Relaxed structures from a DFT study of Ta on Al's site in GaAl7N8 (Cm)

They can include metastable forms and reference structures, such as a clean host or a free molecule. Learned potentials proposed many of the starting structures, and made any amorphous part.

A periodic cell (Al27Ga4N32Ta, charge -4, net moment 2 μB), relaxed in DD-RSH-CAM:
64
Lattice="-5.0094 -6.2314 -5.3961 5.0094 -6.2314 5.3961 -5.0098 -6.2314 5.3975" pbc="T T T"
Al -5.017 -7.774 -2.75
N -4.378 -9.38 -1.919
Al -7.495 -9.388 -1.814
Al -2.514 -9.36 -1.842
Al -2.544 -6.27 -1.827
N -4.41 -6.379 -1.68
N -6.781 -9.408 -0.131
N -2.005 -9.282 -0.062
Ga -0.087 -6.143 -0.062
Ga -4.899 -9.364 -0.045
N -2.025 -6.214 -0.017
N -1.944 -3.162 -0.038
Al -0.043 -3.143 -0.034
Ga 0.03 -12.368 0.178
Al -0.043 -9.34 0.151
N -4.325 -10.962 0.885
Al -7.414 -10.945 0.93
Al -2.328 -10.933 0.889
Al -2.518 -7.781 0.903
N 0.449 -7.617 0.866
Al -2.563 -4.68 0.876
N 0.59 -4.632 0.895
N 0.602 -1.714 0.885
N -4.393 -7.78 0.971
Ta 0.161 -10.911 2.305
Al -5.005 -14.051 2.749
N -1.919 -14.071 2.67
N -6.899 -14.048 2.684
Al -4.896 -10.942 2.674
Al -0.018 -7.851 2.671
Al -5.02 -7.802 2.731
N -1.934 -7.816 2.708
N -1.919 -4.712 2.659
Al -0.013 -4.698 2.664
N -6.764 -10.996 2.763
N -2.054 -10.943 2.759
Al 2.428 -9.398 3.455
N -4.375 -12.503 3.558
Al -2.482 -12.515 3.619
N -4.414 -9.36 3.596
Al -2.511 -9.381 3.611
N -4.385 -6.262 3.608
Al -2.495 -6.26 3.605
Al 2.475 -6.29 3.562
N 0.575 -6.243 3.552
N -4.41 -15.613 3.672
N 0.579 -9.251 3.756
N 2.956 -6.324 5.332
N -1.949 -12.553 5.433
Al -0.05 -12.519 5.441
N -1.994 -9.38 5.433
N -1.821 -6.286 5.364
Al 0.084 -6.264 5.385
Ga -0.057 -9.37 5.48
Al -2.668 -14.283 6.331
Al -2.531 -10.972 6.292
Al -2.544 -7.783 6.296
Al 2.488 -7.836 6.266
N 0.563 -10.973 6.386
N 0.601 -7.785 6.388
N -3.615 -15.9 6.844
N -1.886 -14.038 8.081
N -1.91 -10.941 8.097
Al -0.009 -10.947 8.18

A periodic cell (Al27Ga4N32Ta, charge -1, net moment 1 μB), relaxed in DD-RSH-CAM:
64
Lattice="-5.0094 -6.2314 -5.3961 5.0094 -6.2314 5.3961 -5.0098 -6.2314 5.3975" pbc="T T T"
Al -5.014 -7.76 -2.764
N -4.384 -9.343 -1.867
Al -7.519 -9.352 -1.813
Al -2.502 -9.365 -1.819
Al -2.475 -6.261 -1.781
Al -2.501 -3.119 -1.795
N -4.36 -6.316 -1.705
N -6.873 -9.298 -0.052
N -1.897 -9.375 0.001
Ga -4.956 -9.319 -0.027
N -1.954 -6.254 0.02
Ga -0.01 -6.217 0.002
N -1.912 -3.163 0.01
Al -0.008 -3.166 -0.008
Al -5.002 -6.252 0.05
Ga -0.159 -12.527 0.218
Al -2.5 -10.993 0.868
Al -7.331 -10.865 0.869
N -4.418 -10.94 0.898
Al -2.5 -7.812 0.928
N 0.608 -7.77 0.913
Al -2.522 -4.698 0.918
N 0.612 -4.664 0.917
N 0.663 -1.737 0.896
N -4.378 -7.763 0.97
Ta 0.022 -11.06 2.396
N -6.907 -14.034 2.706
Al -5.022 -14.02 2.688
N -1.925 -14.043 2.678
N -6.891 -10.927 2.718
Al -4.979 -10.912 2.691
N -2.029 -10.893 2.711
Al -5.018 -7.777 2.748
N -1.924 -7.797 2.721
Al -0.017 -7.791 2.705
N -1.927 -4.686 2.71
Al -0.022 -4.662 2.687
Al 2.438 -6.268 3.53
N 0.545 -6.215 3.544
N -4.419 -15.56 3.561
N -4.403 -12.477 3.561
Al -2.517 -12.496 3.59
N -4.44 -9.356 3.599
Al -2.543 -9.34 3.615
N 0.646 -9.26 3.63
Al -2.533 -6.234 3.639
N -4.438 -6.234 3.673
Al -4.996 -15.476 5.331
N 2.851 -6.339 5.302
N -1.904 -12.47 5.388
N -1.949 -9.369 5.394
Ga -0.01 -9.368 5.405
Al 0.046 -6.258 5.366
N -1.869 -6.247 5.404
N -4.103 -16.769 6.226
Al -2.5 -14.036 6.285
Al -2.507 -10.916 6.295
Al -2.493 -7.806 6.295
N 0.572 -7.779 6.336
Al 2.445 -7.846 6.284
N 0.6 -10.957 6.356
N -1.903 -14.041 8.067
N -1.912 -10.927 8.091
Al -0.01 -10.934 8.147
